Relaxed crystal structures

Bi3SbS6 (P21), relaxed in r2SCAN+rVV10:
{"group": "P2_1", "cell": {"a": 13.058, "b": 9.72, "c": 4.031, "beta": 89.97}, "sites": [["Bi", "2a", 0.0049, 0.178, 0.6883], ["Bi", "2a", 0.4902, 0.8692, 0.8318], ["Bi", "2a", 0.2336, 0.3453, 0.1931], ["Sb", "2a", 0.266, 0.7039, 0.367], ["S", "2a", 0.1408, 0.1153, 0.2294], ["S", "2a", 0.3502, 0.9257, 0.2852], ["S", "2a", 0.0904, 0.4227, 0.7438], ["S", "2a", 0.4075, 0.6262, 0.7556], ["S", "2a", 0.8656, 0.3058, 0.2602], ["S", "2a", 0.6289, 0.7434, 0.2437]]}

Bi3SbS6 (R3), relaxed in r2SCAN+rVV10:
{"group": "R3", "cell": {"a": 7.149, "c": 18.439}, "sites": [["Sb", "3a", 0, 0, 0.362], ["Bi", "3a", 0, 0, 0.1648], ["Bi", "3a", 0, 0, 0.6714], ["Bi", "3a", 0, 0, 0.8695], ["S", "9b", 0.2845, -0.0004, 0.2722], ["S", "9b", 0.7109, 0.0043, 0.7715]]}

Bi3SbS6 (Pc), relaxed in r2SCAN+rVV10:
{"group": "Pn", "cell": {"a": 5.853, "b": 17.727, "c": 5.601, "beta": 99.16}, "sites": [["Bi", "2a", 0.258, -0.0361, 0.02], ["Bi", "2a", 0.5901, 0.83, 1.0419], ["Bi", "2a", 0.4918, 0.3478, 0.983], ["Sb", "2a", 0.5009, 0.6075, 0.2601], ["S", "2a", 0.4613, 0.2052, 0.0964], ["S", "2a", 0.321, 0.7157, 1.0311], ["S", "2a", 0.446, 0.419, 0.3876], ["S", "2a", 0.6169, 0.5418, 0.908], ["S", "2a", 1.1304, 0.1612, 0.0266], ["S", "2a", 0.1811, 0.9841, 0.5536]]}

Bi3SbS6 (Pc), relaxed in r2SCAN+rVV10:
{"group": "Pn", "cell": {"a": 7.872, "b": 12.099, "c": 5.718, "beta": 100.13}, "sites": [["Bi", "2a", 0, 0.7586, 0], ["Bi", "2a", 0.1706, 0.0776, 0.9207], ["Bi", "2a", 0.4825, 0.7361, 0.8417], ["Sb", "2a", 0.3137, 0.4202, 0.92], ["S", "2a", 0.2898, 0.8826, 0.0778], ["S", "2a", 0.9662, 0.8278, 0.5625], ["S", "2a", 0.756, 0.918, 0.0075], ["S", "2a", 0.2043, 0.6067, 0.7742], ["S", "2a", 0.5343, 0.6734, 0.2845], ["S", "2a", 0.7396, 0.58, 0.8178]]}

Ir4Bi3Sb2S3 (R3), relaxed in r2SCAN+rVV10:
{"group": "R3", "cell": {"a": 8.841, "c": 10.731}, "sites": [["Ir", "3a", 0, 0, 0.978], ["Ir", "9b", 0.1936, 0.8586, 0.336], ["Bi", "9b", 0.7446, 0.9958, 0.1207], ["S", "9b", 0.9101, 0.3246, 0.2037], ["Sb", "3a", 0, 0, 0.3741], ["Sb", "3a", 0, 0, 0.6285]]}

Ir7PtBi6Sb3S7 (R3), relaxed in r2SCAN+rVV10:
{"group": "R3", "cell": {"a": 8.782, "c": 21.394}, "sites": [["Pt", "3a", 0, 0, 0.4905], ["Ir", "3a", 0, 0, 0.9888], ["Ir", "9b", 0.8098, 0.1466, 0.1669], ["Ir", "9b", 0.8142, 0.1404, 0.67], ["Bi", "9b", 0.2547, 0.0042, 0.0605], ["Bi", "9b", 0.257, 0.0023, 0.5626], ["S", "9b", 0.0817, 0.6743, 0.1019], ["S", "9b", 0.0891, 0.6744, 0.6016], ["Sb", "3a", 0, 0, 0.1892], ["Sb", "3a", 0, 0, 0.3165], ["S", "3a", 0, 0, 0.6894], ["Sb", "3a", 0, 0, 0.8083]]}

Bi5Sb3S12 (R3), relaxed in r2SCAN+rVV10:
{"group": "R3", "cell": {"a": 11.798, "c": 14.351}, "sites": [["Bi", "3a", 0, 0, 0.93], ["Bi", "9b", 0.2106, 0.9226, 0.3624], ["Bi", "3a", 0, 0, 0.6699], ["Sb", "9b", 0.7155, 0.929, 0.1085], ["S", "9b", 0.1927, 0.0143, 0.0436], ["S", "9b", 0.9563, 0.7824, 0.3129], ["S", "9b", 0.2904, 0.4724, 0.4505], ["S", "9b", 0.5641, 0.7291, 0.2052]]}

Hf3Ni3Bi3Sb (R3c), relaxed in r2SCAN+rVV10:
{"group": "R3c", "cell": {"a": 12.951, "c": 7.982}, "sites": [["Hf", "18b", 0.8373, 0.041, 0.4167], ["Ni", "18b", 0.4963, 0.8706, 0.7508], ["Bi", "18b", 0.891, 0.2795, 0.6116], ["Sb", "6a", 0, 0, 0.1654]]}

Bi12PtIr15Sb5S15 (R3), relaxed in r2SCAN+rVV10:
{"group": "R3", "cell": {"a": 17.43, "c": 10.693}, "sites": [["Pt", "3a", 0, 0, 0.9795], ["Ir", "9b", 0.4995, -0.0012, 0.9768], ["Ir", "9b", 0.4082, 0.0708, 0.3352], ["Ir", "9b", 0.9031, 0.073, 0.3348], ["Ir", "9b", 0.4078, 0.5707, 0.3398], ["Ir", "9b", 0.9067, 0.5702, 0.3368], ["Bi", "9b", 0.1296, 0.0028, 0.1237], ["Bi", "9b", 0.6265, 0.0018, 0.1215], ["Bi", "9b", 0.1271, 0.5015, 0.1228], ["Bi", "9b", 0.6259, 0.5022, 0.1208], ["Sb", "3a", 0, 0, 0.3777], ["Sb", "3a", 0, 0, 0.6318], ["Sb", "9b", 0.4975, -0.0039, 0.6205], ["S", "9b", 0.4995, -0.0014, 0.382], ["S", "9b", 0.044, 0.3371, 0.203], ["S", "9b", 0.5419, 0.338, 0.2036], ["S", "9b", 0.0441, 0.8371, 0.2027], ["S", "9b", 0.5454, 0.8382, 0.2033]]}

Bi12Ir15Sb5S16 (R3), relaxed in r2SCAN+rVV10:
{"group": "R3", "cell": {"a": 17.466, "c": 10.741}, "sites": [["Ir", "9b", 0.4984, 0.9993, 0.9768], ["Ir", "9b", 0.4056, 0.0702, 0.3368], ["Ir", "9b", 0.9071, 0.0718, 0.3386], ["Ir", "9b", 0.4074, 0.5695, 0.3348], ["Ir", "9b", 0.9119, 0.5748, 0.3366], ["Bi", "9b", 0.132, 0.0023, 0.1272], ["Bi", "9b", 0.623, -0.0014, 0.1219], ["Bi", "9b", 0.1268, 0.502, 0.1216], ["Bi", "9b", 0.6279, 0.5047, 0.1207], ["Sb", "3a", 0, 0, 0.9585], ["Sb", "3a", 0, 0, 0.6254], ["Sb", "9b", 0.501, 1.0007, 0.6228], ["S", "3a", 0, 0, 0.385], ["S", "9b", 0.5004, 0.9998, 0.3827], ["S", "9b", 0.0451, 0.3384, 0.2026], ["S", "9b", 0.5283, 0.3394, 0.1926], ["S", "9b", 0.0447, 0.8373, 0.2027], ["S", "9b", 0.5443, 0.8363, 0.2041]]}
